Relaxed structures from a DFT study of interstitial H at the coincidence interface of RuAl(110) with Ti-terminated TiN(111)

They can include metastable forms and reference structures, such as a clean host or a free molecule. Learned potentials proposed many of the starting structures, and made any amorphous part.

A periodic cell (Al78HN63Ru78Ti84), relaxed in r2SCAN with the first 68 atoms held:
304
Lattice="-2.9827 8.4365 0 -17.8964 -4.2182 0 0.049 0.2962 22.4024" pbc="T T T"
N -12.57 -0.913 18.349
N -15.535 -0.338 18.343
N -14.607 4.693 18.337
N -14.542 -3.151 18.364
N -17.485 -2.55 18.403
N -9.612 -1.518 18.416
N -18.515 0.248 18.357
N -7.617 0.705 18.439
N -10.617 1.309 18.4
N -13.598 1.882 18.378
N -16.556 2.457 18.387
N -19.497 3.048 18.406
N -8.658 3.514 18.415
N -11.647 4.104 18.364
N -3.623 5.074 18.389
N -6.622 5.694 18.447
N -4.571 7.875 18.431
N -4.587 0.071 18.464
N -2.596 2.283 18.455
N -5.631 2.909 18.454
N -9.627 6.313 18.472
Ti -12.896 -2.577 19.523
Ti -15.791 -1.997 19.533
Ti -11.995 2.434 19.497
Ti -0.883 2.808 19.515
Ti -14.958 3.036 19.514
Ti -12.997 5.222 19.54
Ti -4.922 6.165 19.546
Ti -7.98 -0.923 19.558
Ti -10.929 -0.317 19.562
Ti -13.887 0.222 19.587
Ti -2.849 0.608 19.623
Ti -16.855 0.752 19.596
Ti -5.904 1.201 19.615
Ti -8.972 1.828 19.593
Ti -3.946 3.429 19.582
Ti -17.883 3.623 19.553
Ti -7.011 4.033 19.61
Ti -10.038 4.619 19.611
Ti -1.94 5.539 19.564
Ti -7.95 6.827 19.589
Ti -2.895 8.449 19.572
Ru -15.34 4.634 21.64
Ru -18.453 4.808 21.649
Ru -12.335 0.42 21.672
Ru -9.36 0.365 21.673
Ru -15.378 0.53 21.69
Ru -18.414 0.641 21.697
Ru -0.652 0.641 21.748
Ru -12.19 4.625 21.726
Ru -3.452 4.836 21.716
Ru -6.486 0.363 21.788
Ru -9.165 4.659 21.817
Ru -6.302 4.822 21.774
Al -10.859 -1.746 21.929
Al -13.932 -1.593 21.899
Al -17.003 -1.483 21.92
Ru -3.638 0.549 21.852
Al -13.752 2.548 21.922
Al -10.732 2.527 21.921
Al -16.845 2.63 21.941
Al -7.798 2.546 21.99
Al -4.996 2.647 22.024
Al -2.088 2.718 21.974
Al -19.919 2.755 21.967
Al -10.791 6.669 22.092
Al -4.99 6.977 22.1
Al -7.888 6.814 22.215
Al -16.955 -3.953 1.532
Ru -15.448 -1.881 1.531
Ru -12.425 -1.937 1.524
Al -16.937 0.245 1.504
Al -13.91 0.186 1.489
Al -10.908 0.154 1.507
Ru -15.399 2.306 1.54
Al -16.918 4.434 1.487
Al -13.889 4.379 1.502
Al -2.033 4.483 1.541
Ru -9.429 -1.964 1.6
Ru -18.445 -1.842 1.586
Al -7.957 0.173 1.599
Al -2.046 0.268 1.623
Ru -12.385 2.27 1.554
Ru -9.415 2.277 1.598
Ru -6.463 2.31 1.644
Ru -18.427 2.361 1.56
Ru -3.512 2.354 1.632
Al -10.885 4.364 1.597
Al -4.968 4.452 1.621
Ru -3.509 6.599 1.638
Al -5.016 0.217 1.675
Al -7.902 4.404 1.662
Ru -9.441 6.491 1.733
Ru -6.461 6.565 1.739
Al -13.928 -1.907 3.639
Ru -18.423 0.222 3.641
Ru -15.425 0.206 3.602
Ru -12.421 0.191 3.61
Ru -18.406 4.435 3.631
Ru -15.415 4.415 3.616
Al -16.923 -1.893 3.676
Al -10.936 -1.918 3.678
Ru -9.443 0.19 3.67
Ru -6.475 0.201 3.742
Ru -0.512 0.229 3.692
Al -19.896 2.334 3.721
Al -16.919 2.319 3.658
Al -13.919 2.303 3.656
Al -10.925 2.302 3.702
Al -2.013 2.328 3.739
Ru -12.431 4.401 3.662
Ru -9.441 4.41 3.731
Ru -3.489 4.443 3.708
Ru -3.495 0.221 3.752
Al -7.953 2.31 3.759
Al -4.981 2.323 3.778
Ru -6.457 4.43 3.751
Al -10.954 6.52 3.776
Al -7.957 6.534 3.835
Al -4.966 6.548 3.808
Al -16.929 0.192 5.695
Al -13.93 0.205 5.671
Al -10.934 0.218 5.725
Al -16.907 4.416 5.731
Al -13.935 4.428 5.748
Ru -18.398 -1.925 5.817
Ru -15.413 -1.917 5.756
Ru -12.43 -1.9 5.751
Ru -9.459 -1.889 5.83
Al -7.961 0.219 5.818
Al -1.987 0.197 5.833
Ru -18.402 2.298 5.801
Ru -15.433 2.31 5.758
Ru -12.445 2.329 5.773
Ru -9.456 2.336 5.842
Al -19.879 4.413 5.77
Al -10.96 4.436 5.802
Al -1.996 4.408 5.788
Al -4.981 0.21 5.867
Ru -6.472 2.325 5.891
Ru -3.485 2.305 5.88
Al -7.97 4.435 5.852
Al -4.971 4.421 5.851
Ru -9.466 6.546 5.895
Ru -6.465 6.534 5.906
Ru -3.469 6.52 5.868
Al -13.894 -1.912 7.824
Ru -15.44 0.179 7.76
Ru -12.447 0.245 7.77
Al -13.985 2.34 7.843
Al -16.867 -1.963 7.886
Al -10.938 -1.87 7.889
Ru -18.383 0.145 7.871
Ru -0.464 0.147 7.924
Ru -9.464 0.268 7.89
Al -16.921 2.296 7.889
Al -11.002 2.372 7.906
Ru -18.379 4.387 7.877
Ru -15.424 4.439 7.866
Ru -12.468 4.458 7.906
Ru -6.481 0.239 7.984
Ru -3.46 0.185 7.979
Al -19.858 2.259 7.969
Al -4.973 2.307 8.024
Al -1.954 2.258 7.979
Al -7.995 2.363 8.004
Ru -6.49 4.435 7.969
Ru -3.465 4.381 7.951
Ru -9.502 4.467 7.955
Al -4.954 6.497 8.006
Al -10.978 6.581 7.998
Al -7.98 6.554 8.02
Al -13.97 0.227 9.672
Al -16.86 0.066 9.813
Al -11.022 0.35 9.79
Al -19.754 4.319 9.939
Al -1.922 4.285 9.947
Al -16.843 4.395 9.893
Al -14.026 4.477 9.917
Ru -12.382 -1.804 10.039
Al -1.855 0.085 9.995
Al -4.927 0.195 10.017
Al -8 0.346 9.98
Al -4.999 4.409 9.973
Al -11.108 4.5 9.991
Al -8.088 4.487 9.991
Ru -15.239 -1.944 10.057
Ru -15.536 2.217 10.143
Ru -12.667 2.353 10.095
Ru -18.211 -2.04 10.166
Ru -9.493 -1.768 10.236
Ru -18.385 2.204 10.196
Ru -9.649 2.405 10.181
Ru -3.426 6.396 10.216
Ru -6.464 6.509 10.224
Ru -9.507 6.615 10.244
Ru -3.391 2.234 10.266
Ru -6.504 2.403 10.274
H -12.527 -0.89 11.504
Ti -12.958 -2.604 12.333
Ti -16.004 -1.992 12.29
Ti -13.896 0.246 12.324
Ti -11.798 2.436 12.305
Ti -1.044 2.825 12.343
Ti -14.824 3.019 12.306
Ti -17.897 3.626 12.334
Ti -12.861 5.23 12.32
Ti -2.001 5.734 12.348
Ti -4.982 6.302 12.319
Ti -7.947 6.832 12.329
Ti -7.914 -1.065 12.353
Ti -10.846 -0.436 12.374
Ti -3.062 0.615 12.38
Ti -16.917 0.891 12.369
Ti -5.952 1.199 12.393
Ti -8.833 1.836 12.373
Ti -3.952 3.432 12.362
Ti -6.877 4.021 12.402
Ti -9.841 4.621 12.415
Ti -3.06 8.465 12.399
N -11.237 -2.083 13.472
N -14.269 -1.448 13.456
N -17.265 -0.82 13.483
N -9.225 0.143 13.505
N -12.208 0.747 13.454
N -1.37 1.169 13.512
N -15.222 1.367 13.477
N -18.216 1.98 13.526
N -10.186 2.954 13.549
N -13.178 3.541 13.498
N -2.339 4.008 13.508
N -16.207 4.138 13.463
N -5.279 4.598 13.528
N -19.244 4.773 13.461
N -8.237 5.173 13.537
N -11.217 5.746 13.514
N -6.281 -0.468 13.565
N -4.309 1.77 13.552
N -7.226 2.364 13.579
N -3.323 6.807 13.557
N -6.302 7.392 13.572
Ti -14.59 -3.136 14.647
Ti -17.564 -2.521 14.687
Ti -9.574 -1.545 14.698
Ti -12.571 -0.93 14.689
Ti -15.572 -0.324 14.667
Ti -18.568 0.301 14.703
Ti -7.612 0.676 14.743
Ti -10.562 1.279 14.694
Ti -13.541 1.863 14.656
Ti -2.643 2.297 14.722
Ti -16.535 2.496 14.677
Ti -19.526 3.114 14.707
Ti -11.563 4.093 14.724
Ti -14.562 4.701 14.676
Ti -3.64 5.133 14.716
Ti -6.614 5.71 14.726
Ti -9.574 6.296 14.733
Ti -4.632 7.931 14.748
Ti -4.641 0.084 14.771
Ti -5.603 2.894 14.761
Ti -8.569 3.5 14.765
N -12.906 -2.606 15.909
N -15.884 -2.003 15.923
N -10.919 -0.39 15.935
N -13.903 0.207 15.91
N -16.88 0.806 15.927
N -11.911 2.415 15.934
N -14.893 3.014 15.916
N -17.875 3.625 15.933
N -12.908 5.236 15.936
N -7.932 -0.99 15.98
N -2.971 0.623 15.993
N -5.946 1.225 16.008
N -8.926 1.822 15.98
N -0.976 2.823 15.955
N -3.962 3.431 15.984
N -6.942 4.043 16
N -9.924 4.642 15.981
N -1.971 5.637 15.958
N -4.956 6.249 15.988
N -7.934 6.849 16.006
N -2.965 8.451 15.96
Ti -14.214 -1.465 17.147
Ti -11.239 -2.057 17.173
Ti -17.206 -0.877 17.169
Ti -6.28 -0.45 17.243
Ti -9.281 0.163 17.213
Ti -12.26 0.76 17.184
Ti -1.29 1.14 17.228
Ti -15.221 1.344 17.188
Ti -18.198 1.922 17.199
Ti -7.27 2.356 17.241
Ti -10.272 2.963 17.191
Ti -13.265 3.558 17.151
Ti -2.313 3.941 17.207
Ti -16.231 4.163 17.155
Ti -5.303 4.565 17.238
Ti -19.194 4.759 17.193
Ti -11.268 5.781 17.223
Ti -3.269 6.755 17.214
Ti -6.265 7.378 17.247
Ti -4.267 1.754 17.272
Ti -8.296 5.193 17.258

A periodic cell (Al78HN63Ru78Ti84), relaxed in r2SCAN with the first 68 atoms held:
304
Lattice="-2.9827 8.4365 0 -17.8964 -4.2182 0 0.049 0.2962 22.4024" pbc="T T T"
N -12.57 -0.913 18.349
N -15.535 -0.338 18.343
N -14.607 4.693 18.337
N -14.542 -3.151 18.364
N -17.485 -2.55 18.403
N -9.612 -1.518 18.416
N -18.515 0.248 18.357
N -7.617 0.705 18.439
N -10.617 1.309 18.4
N -13.598 1.882 18.378
N -16.556 2.457 18.387
N -19.497 3.048 18.406
N -8.658 3.514 18.415
N -11.647 4.104 18.364
N -3.623 5.074 18.389
N -6.622 5.694 18.447
N -4.571 7.875 18.431
N -4.587 0.071 18.464
N -2.596 2.283 18.455
N -5.631 2.909 18.454
N -9.627 6.313 18.472
Ti -12.896 -2.577 19.523
Ti -15.791 -1.997 19.533
Ti -11.995 2.434 19.497
Ti -0.883 2.808 19.515
Ti -14.958 3.036 19.514
Ti -12.997 5.222 19.54
Ti -4.922 6.165 19.546
Ti -7.98 -0.923 19.558
Ti -10.929 -0.317 19.562
Ti -13.887 0.222 19.587
Ti -2.849 0.608 19.623
Ti -16.855 0.752 19.596
Ti -5.904 1.201 19.615
Ti -8.972 1.828 19.593
Ti -3.946 3.429 19.582
Ti -17.883 3.623 19.553
Ti -7.011 4.033 19.61
Ti -10.038 4.619 19.611
Ti -1.94 5.539 19.564
Ti -7.95 6.827 19.589
Ti -2.895 8.449 19.572
Ru -15.34 4.634 21.64
Ru -18.453 4.808 21.649
Ru -12.335 0.42 21.672
Ru -9.36 0.365 21.673
Ru -15.378 0.53 21.69
Ru -18.414 0.641 21.697
Ru -0.652 0.641 21.748
Ru -12.19 4.625 21.726
Ru -3.452 4.836 21.716
Ru -6.486 0.363 21.788
Ru -9.165 4.659 21.817
Ru -6.302 4.822 21.774
Al -10.859 -1.746 21.929
Al -13.932 -1.593 21.899
Al -17.003 -1.483 21.92
Ru -3.638 0.549 21.852
Al -13.752 2.548 21.922
Al -10.732 2.527 21.921
Al -16.845 2.63 21.941
Al -7.798 2.546 21.99
Al -4.996 2.647 22.024
Al -2.088 2.718 21.974
Al -19.919 2.755 21.967
Al -10.791 6.669 22.092
Al -4.99 6.977 22.1
Al -7.888 6.814 22.215
Al -16.954 -3.949 1.532
Ru -15.447 -1.876 1.533
Ru -12.423 -1.932 1.525
Al -16.934 0.249 1.504
Al -13.908 0.19 1.49
Al -10.907 0.159 1.508
Ru -15.398 2.312 1.54
Al -16.917 4.438 1.487
Al -13.888 4.383 1.503
Al -2.032 4.487 1.54
Ru -9.429 -1.959 1.601
Ru -18.443 -1.838 1.586
Al -7.957 0.177 1.6
Al -2.045 0.272 1.623
Ru -12.384 2.274 1.555
Ru -9.415 2.281 1.599
Ru -6.463 2.314 1.644
Ru -18.425 2.366 1.558
Ru -3.511 2.358 1.632
Al -10.886 4.368 1.597
Al -4.967 4.456 1.62
Ru -3.508 6.603 1.637
Al -5.016 0.222 1.677
Al -7.902 4.408 1.662
Ru -9.441 6.497 1.733
Ru -6.461 6.57 1.738
Al -13.922 -1.899 3.643
Ru -18.418 0.229 3.64
Ru -15.421 0.214 3.602
Ru -12.418 0.2 3.612
Ru -18.403 4.444 3.631
Ru -15.412 4.423 3.617
Al -16.919 -1.885 3.677
Al -10.936 -1.909 3.681
Ru -9.442 0.199 3.673
Ru -6.477 0.209 3.745
Ru -0.509 0.237 3.692
Al -19.892 2.342 3.718
Al -16.916 2.328 3.657
Al -13.916 2.312 3.656
Al -10.925 2.311 3.704
Al -2.009 2.337 3.739
Ru -12.429 4.41 3.664
Ru -9.443 4.419 3.73
Ru -6.456 4.438 3.749
Ru -3.487 4.451 3.705
Ru -3.493 0.23 3.753
Al -7.954 2.319 3.76
Al -4.98 2.331 3.777
Al -10.955 6.529 3.778
Al -7.958 6.544 3.835
Al -4.965 6.556 3.805
Al -16.917 0.203 5.696
Al -13.927 0.216 5.673
Al -10.93 0.23 5.73
Al -16.903 4.428 5.73
Al -13.931 4.44 5.748
Ru -18.392 -1.914 5.817
Ru -15.406 -1.907 5.756
Ru -12.425 -1.886 5.764
Ru -9.46 -1.876 5.836
Al -7.966 0.232 5.828
Al -1.98 0.209 5.836
Ru -18.395 2.308 5.798
Ru -15.428 2.322 5.757
Ru -12.444 2.34 5.777
Ru -9.457 2.348 5.845
Al -19.877 4.422 5.773
Al -10.96 4.448 5.804
Al -7.974 4.448 5.844
Al -4.966 4.432 5.848
Al -1.991 4.418 5.785
Al -4.981 0.223 5.865
Ru -6.474 2.337 5.89
Ru -3.481 2.316 5.878
Ru -6.464 6.547 5.902
Ru -3.465 6.528 5.859
Ru -9.467 6.56 5.896
Al -13.883 -1.898 7.833
Ru -15.423 0.189 7.769
Ru -12.443 0.262 7.776
Al -13.982 2.35 7.847
Al -16.855 -1.953 7.883
Al -10.944 -1.855 7.909
Ru -18.369 0.156 7.862
Ru -0.458 0.154 7.93
Ru -9.474 0.281 7.908
Al -16.916 2.305 7.887
Al -11 2.391 7.912
Ru -18.369 4.402 7.875
Ru -15.42 4.445 7.865
Ru -12.469 4.477 7.91
Ru -3.46 0.203 7.977
Ru -6.479 0.255 7.986
Al -19.846 2.274 7.957
Al -4.97 2.321 8.017
Al -1.945 2.268 7.973
Al -7.999 2.373 8.005
Ru -6.497 4.448 7.952
Ru -3.457 4.393 7.952
Ru -9.501 4.484 7.954
Al -4.956 6.513 7.994
Al -10.977 6.6 8.002
Al -7.977 6.572 8.019
Al -13.947 0.24 9.696
Al -16.843 0.078 9.81
Al -11.043 0.385 9.821
Al -19.739 4.343 9.937
Al -1.885 4.298 9.928
Al -16.838 4.409 9.888
Al -5.022 4.415 9.934
Al -14.035 4.508 9.922
Al -1.864 0.118 9.99
Al -4.92 0.214 10.017
Al -7.995 0.362 9.984
Al -11.104 4.526 9.991
Al -8.083 4.507 9.987
Ru -15.212 -1.93 10.06
Ru -12.366 -1.746 10.125
Ru -15.536 2.233 10.139
Ru -12.671 2.394 10.095
Ru -18.195 -2.022 10.16
Ru -9.491 -1.747 10.241
Ru -18.385 2.221 10.194
Ru -9.645 2.429 10.186
Ru -6.457 6.525 10.224
Ru -3.427 6.455 10.161
Ru -9.499 6.634 10.241
Ru -3.385 2.265 10.261
Ru -6.502 2.418 10.272
H -3.623 5.255 11.436
Ti -12.95 -2.583 12.298
Ti -16.005 -1.991 12.291
Ti -13.886 0.228 12.322
Ti -11.799 2.436 12.303
Ti -1.045 2.823 12.339
Ti -14.824 3.022 12.303
Ti -17.889 3.627 12.33
Ti -12.865 5.226 12.32
Ti -7.954 6.833 12.327
Ti -7.926 -1.064 12.351
Ti -10.875 -0.459 12.355
Ti -3.067 0.617 12.385
Ti -16.916 0.886 12.365
Ti -5.961 1.195 12.393
Ti -8.84 1.832 12.374
Ti -3.96 3.421 12.374
Ti -6.881 4.019 12.4
Ti -9.843 4.621 12.417
Ti -1.979 5.717 12.387
Ti -5.003 6.304 12.353
Ti -3.058 8.465 12.399
N -14.267 -1.452 13.45
N -12.21 0.741 13.44
N -11.237 -2.086 13.474
N -17.265 -0.823 13.483
N -9.243 0.135 13.498
N -1.37 1.167 13.511
N -15.214 1.36 13.465
N -18.202 1.981 13.528
N -10.19 2.951 13.548
N -13.179 3.54 13.497
N -2.338 3.998 13.522
N -16.205 4.145 13.459
N -5.286 4.593 13.536
N -19.241 4.77 13.458
N -8.241 5.172 13.537
N -11.22 5.746 13.514
N -6.286 -0.469 13.566
N -4.314 1.765 13.556
N -7.232 2.362 13.578
N -3.321 6.805 13.557
N -6.308 7.396 13.576
Ti -14.586 -3.135 14.642
Ti -17.562 -2.522 14.687
Ti -9.574 -1.546 14.7
Ti -12.573 -0.932 14.673
Ti -15.571 -0.323 14.667
Ti -18.565 0.297 14.705
Ti -7.615 0.675 14.743
Ti -10.57 1.274 14.69
Ti -13.54 1.861 14.655
Ti -2.64 2.296 14.723
Ti -16.533 2.489 14.676
Ti -19.524 3.113 14.706
Ti -11.566 4.092 14.724
Ti -14.566 4.699 14.673
Ti -3.642 5.132 14.73
Ti -6.619 5.708 14.729
Ti -9.579 6.296 14.732
Ti -4.642 0.081 14.771
Ti -5.611 2.893 14.762
Ti -8.574 3.498 14.766
Ti -4.628 7.932 14.752
N -12.905 -2.606 15.907
N -15.882 -2.005 15.921
N -10.921 -0.392 15.934
N -13.902 0.206 15.909
N -16.879 0.806 15.927
N -11.912 2.413 15.933
N -14.894 3.013 15.915
N -17.872 3.625 15.931
N -12.909 5.235 15.936
N -7.934 -0.99 15.98
N -2.972 0.623 15.994
N -5.95 1.224 16.008
N -8.929 1.82 15.978
N -0.976 2.821 15.956
N -3.965 3.428 15.985
N -6.945 4.041 16.001
N -9.926 4.641 15.981
N -1.969 5.636 15.959
N -4.958 6.249 15.99
N -7.936 6.848 16.006
N -2.963 8.45 15.96
Ti -14.213 -1.466 17.144
Ti -13.265 3.557 17.149
Ti -11.241 -2.058 17.171
Ti -17.205 -0.877 17.168
Ti -6.282 -0.45 17.241
Ti -9.281 0.164 17.214
Ti -12.261 0.759 17.182
Ti -1.29 1.139 17.229
Ti -15.222 1.345 17.189
Ti -18.197 1.922 17.198
Ti -7.272 2.355 17.242
Ti -10.273 2.962 17.19
Ti -2.312 3.94 17.21
Ti -16.23 4.162 17.156
Ti -5.305 4.564 17.24
Ti -19.194 4.758 17.192
Ti -11.268 5.78 17.223
Ti -3.269 6.755 17.216
Ti -6.265 7.377 17.248
Ti -4.268 1.753 17.272
Ti -8.297 5.193 17.259

A periodic cell (Al78HN63Ru78Ti84), relaxed in r2SCAN with the first 68 atoms held:
304
Lattice="-2.9827 8.4365 0 -17.8964 -4.2182 0 0.049 0.2962 22.4024" pbc="T T T"
N -12.57 -0.913 18.349
N -15.535 -0.338 18.343
N -14.607 4.693 18.337
N -14.542 -3.151 18.364
N -17.485 -2.55 18.403
N -9.612 -1.518 18.416
N -18.515 0.248 18.357
N -7.617 0.705 18.439
N -10.617 1.309 18.4
N -13.598 1.882 18.378
N -16.556 2.457 18.387
N -19.497 3.048 18.406
N -8.658 3.514 18.415
N -11.647 4.104 18.364
N -3.623 5.074 18.389
N -6.622 5.694 18.447
N -4.571 7.875 18.431
N -4.587 0.071 18.464
N -2.596 2.283 18.455
N -5.631 2.909 18.454
N -9.627 6.313 18.472
Ti -12.896 -2.577 19.523
Ti -15.791 -1.997 19.533
Ti -11.995 2.434 19.497
Ti -0.883 2.808 19.515
Ti -14.958 3.036 19.514
Ti -12.997 5.222 19.54
Ti -4.922 6.165 19.546
Ti -7.98 -0.923 19.558
Ti -10.929 -0.317 19.562
Ti -13.887 0.222 19.587
Ti -2.849 0.608 19.623
Ti -16.855 0.752 19.596
Ti -5.904 1.201 19.615
Ti -8.972 1.828 19.593
Ti -3.946 3.429 19.582
Ti -17.883 3.623 19.553
Ti -7.011 4.033 19.61
Ti -10.038 4.619 19.611
Ti -1.94 5.539 19.564
Ti -7.95 6.827 19.589
Ti -2.895 8.449 19.572
Ru -15.34 4.634 21.64
Ru -18.453 4.808 21.649
Ru -12.335 0.42 21.672
Ru -9.36 0.365 21.673
Ru -15.378 0.53 21.69
Ru -18.414 0.641 21.697
Ru -0.652 0.641 21.748
Ru -12.19 4.625 21.726
Ru -3.452 4.836 21.716
Ru -6.486 0.363 21.788
Ru -9.165 4.659 21.817
Ru -6.302 4.822 21.774
Al -10.859 -1.746 21.929
Al -13.932 -1.593 21.899
Al -17.003 -1.483 21.92
Ru -3.638 0.549 21.852
Al -13.752 2.548 21.922
Al -10.732 2.527 21.921
Al -16.845 2.63 21.941
Al -7.798 2.546 21.99
Al -4.996 2.647 22.024
Al -2.088 2.718 21.974
Al -19.919 2.755 21.967
Al -10.791 6.669 22.092
Al -4.99 6.977 22.1
Al -7.888 6.814 22.215
Al -16.956 -3.953 1.532
Ru -15.449 -1.881 1.532
Ru -12.425 -1.938 1.525
Al -16.939 0.245 1.503
Al -13.911 0.186 1.489
Al -10.909 0.154 1.506
Ru -15.4 2.307 1.54
Al -16.92 4.433 1.487
Al -13.89 4.379 1.503
Al -2.033 4.482 1.542
Ru -9.43 -1.964 1.601
Ru -18.446 -1.843 1.586
Al -7.957 0.172 1.598
Al -2.047 0.267 1.623
Ru -12.386 2.27 1.554
Ru -9.416 2.277 1.597
Ru -6.463 2.31 1.644
Ru -18.428 2.36 1.559
Ru -3.512 2.354 1.632
Al -10.886 4.364 1.598
Al -4.969 4.451 1.622
Ru -3.51 6.598 1.638
Al -5.017 0.217 1.675
Al -7.903 4.404 1.663
Ru -9.441 6.491 1.733
Ru -6.461 6.564 1.739
Al -13.928 -1.908 3.641
Ru -18.423 0.22 3.644
Ru -15.429 0.205 3.6
Ru -12.423 0.191 3.609
Ru -18.407 4.435 3.631
Ru -15.417 4.415 3.616
Al -16.925 -1.895 3.677
Al -10.939 -1.918 3.68
Ru -9.444 0.19 3.668
Ru -6.477 0.201 3.741
Ru -0.513 0.227 3.692
Al -19.896 2.332 3.722
Al -16.921 2.319 3.657
Al -13.921 2.303 3.654
Al -10.927 2.301 3.7
Al -2.012 2.327 3.74
Ru -12.432 4.402 3.663
Ru -9.444 4.41 3.732
Ru -3.489 4.442 3.708
Ru -3.496 0.22 3.752
Al -7.954 2.31 3.757
Al -4.982 2.323 3.778
Ru -6.458 4.429 3.753
Al -10.956 6.52 3.777
Al -7.958 6.534 3.836
Al -4.967 6.547 3.809
Al -16.926 0.191 5.702
Al -13.943 0.204 5.661
Al -10.933 0.218 5.721
Al -16.91 4.416 5.731
Al -13.938 4.43 5.747
Ru -18.398 -1.926 5.82
Ru -15.416 -1.92 5.756
Ru -12.433 -1.898 5.76
Ru -9.462 -1.888 5.833
Al -7.964 0.218 5.819
Al -1.987 0.195 5.834
Ru -18.402 2.296 5.803
Ru -15.436 2.31 5.756
Ru -12.449 2.329 5.771
Ru -9.458 2.334 5.836
Al -19.881 4.41 5.77
Al -10.961 4.437 5.806
Al -1.995 4.406 5.791
Al -4.982 0.209 5.866
Ru -6.475 2.324 5.89
Ru -3.485 2.303 5.88
Al -7.975 4.435 5.855
Al -4.97 4.419 5.851
Ru -9.468 6.545 5.896
Ru -6.466 6.532 5.907
Ru -3.469 6.517 5.868
Ru -12.465 0.245 7.749
Al -13.896 -1.919 7.83
Ru -15.432 0.173 7.771
Al -13.992 2.338 7.842
Al -16.863 -1.966 7.889
Al -10.951 -1.874 7.899
Ru -18.381 0.14 7.875
Ru -0.463 0.144 7.925
Ru -9.47 0.266 7.894
Al -16.922 2.286 7.89
Al -11.01 2.373 7.898
Ru -18.38 4.383 7.878
Ru -15.429 4.429 7.865
Ru -12.478 4.461 7.908
Ru -6.482 0.238 7.981
Ru -3.461 0.183 7.98
Al -19.858 2.255 7.97
Al -4.974 2.305 8.024
Al -1.954 2.255 7.981
Al -7.998 2.361 8.002
Ru -6.489 4.432 7.968
Ru -3.465 4.378 7.952
Ru -9.506 4.457 7.962
Al -7.983 6.549 8.018
Al -4.954 6.495 8.006
Al -10.978 6.578 7.998
Al -13.952 0.221 9.693
Al -11.07 0.325 9.746
Al -16.851 0.055 9.819
Al -19.751 4.315 9.941
Al -1.923 4.281 9.948
Al -16.843 4.387 9.89
Al -14.041 4.495 9.921
Al -1.855 0.082 9.995
Al -4.93 0.193 10.016
Al -7.989 0.343 9.977
Al -5 4.408 9.973
Al -11.114 4.511 9.99
Al -8.084 4.486 9.989
Ru -15.22 -1.953 10.06
Ru -12.379 -1.766 10.117
Ru -15.536 2.212 10.143
Ru -12.683 2.381 10.09
Ru -18.209 -2.045 10.168
Ru -9.495 -1.758 10.233
Ru -18.385 2.198 10.197
Ru -9.666 2.411 10.158
Ru -3.425 6.394 10.217
Ru -6.463 6.509 10.224
Ru -9.503 6.611 10.242
Ru -3.393 2.231 10.268
Ru -6.506 2.403 10.275
H -10.393 1.346 11.393
Ti -12.949 -2.582 12.302
Ti -16.005 -1.989 12.291
Ti -13.888 0.23 12.323
Ti -11.813 2.447 12.318
Ti -1.042 2.826 12.343
Ti -14.827 3.023 12.302
Ti -17.894 3.628 12.334
Ti -12.869 5.233 12.319
Ti -2 5.736 12.348
Ti -4.982 6.303 12.318
Ti -7.947 6.832 12.329
Ti -7.916 -1.066 12.352
Ti -10.867 -0.449 12.355
Ti -3.06 0.616 12.38
Ti -16.914 0.894 12.367
Ti -5.95 1.199 12.395
Ti -8.814 1.832 12.414
Ti -3.95 3.434 12.362
Ti -6.876 4.023 12.403
Ti -9.842 4.623 12.416
Ti -3.059 8.466 12.4
N -14.268 -1.45 13.449
N -12.21 0.741 13.444
N -11.237 -2.083 13.474
N -17.265 -0.818 13.483
N -9.234 0.134 13.509
N -1.368 1.171 13.513
N -15.214 1.362 13.468
N -18.214 1.982 13.525
N -13.182 3.545 13.498
N -2.337 4.009 13.508
N -16.207 4.147 13.459
N -5.278 4.599 13.529
N -19.242 4.774 13.46
N -8.237 5.174 13.538
N -11.219 5.747 13.514
N -6.28 -0.468 13.566
N -4.306 1.771 13.553
N -7.214 2.367 13.587
N -10.189 2.954 13.552
N -3.322 6.808 13.558
N -6.3 7.393 13.572
Ti -14.587 -3.133 14.642
Ti -17.563 -2.52 14.687
Ti -9.571 -1.542 14.699
Ti -12.574 -0.93 14.672
Ti -15.573 -0.321 14.668
Ti -18.567 0.303 14.701
Ti -7.609 0.676 14.75
Ti -10.57 1.277 14.702
Ti -13.542 1.864 14.656
Ti -2.641 2.298 14.722
Ti -16.533 2.492 14.677
Ti -19.524 3.116 14.707
Ti -11.563 4.098 14.73
Ti -14.565 4.701 14.671
Ti -3.638 5.135 14.716
Ti -6.613 5.711 14.726
Ti -9.574 6.297 14.732
Ti -4.631 7.932 14.748
Ti -4.639 0.085 14.771
Ti -5.603 2.895 14.761
Ti -8.568 3.502 14.769
N -12.906 -2.604 15.906
N -15.883 -2.004 15.922
N -10.921 -0.39 15.934
N -13.902 0.207 15.909
N -16.88 0.808 15.927
N -11.913 2.415 15.935
N -14.894 3.014 15.914
N -17.873 3.626 15.931
N -12.909 5.237 15.936
N -7.932 -0.99 15.981
N -2.969 0.624 15.994
N -5.946 1.225 16.009
N -8.927 1.821 15.98
N -0.976 2.823 15.955
N -3.961 3.432 15.984
N -6.941 4.044 16.001
N -9.924 4.643 15.981
N -1.969 5.638 15.957
N -4.956 6.25 15.988
N -7.933 6.85 16.006
N -2.963 8.452 15.96
Ti -14.214 -1.465 17.145
Ti -13.266 3.557 17.149
Ti -11.24 -2.057 17.17
Ti -17.206 -0.875 17.167
Ti -6.281 -0.45 17.242
Ti -9.28 0.164 17.216
Ti -12.261 0.759 17.184
Ti -1.29 1.14 17.229
Ti -15.221 1.345 17.189
Ti -18.197 1.922 17.198
Ti -7.27 2.356 17.242
Ti -10.272 2.963 17.192
Ti -2.312 3.941 17.208
Ti -16.231 4.163 17.155
Ti -5.303 4.565 17.238
Ti -19.193 4.759 17.193
Ti -11.268 5.781 17.224
Ti -3.269 6.755 17.213
Ti -6.264 7.378 17.247
Ti -4.266 1.754 17.272
Ti -8.296 5.193 17.258
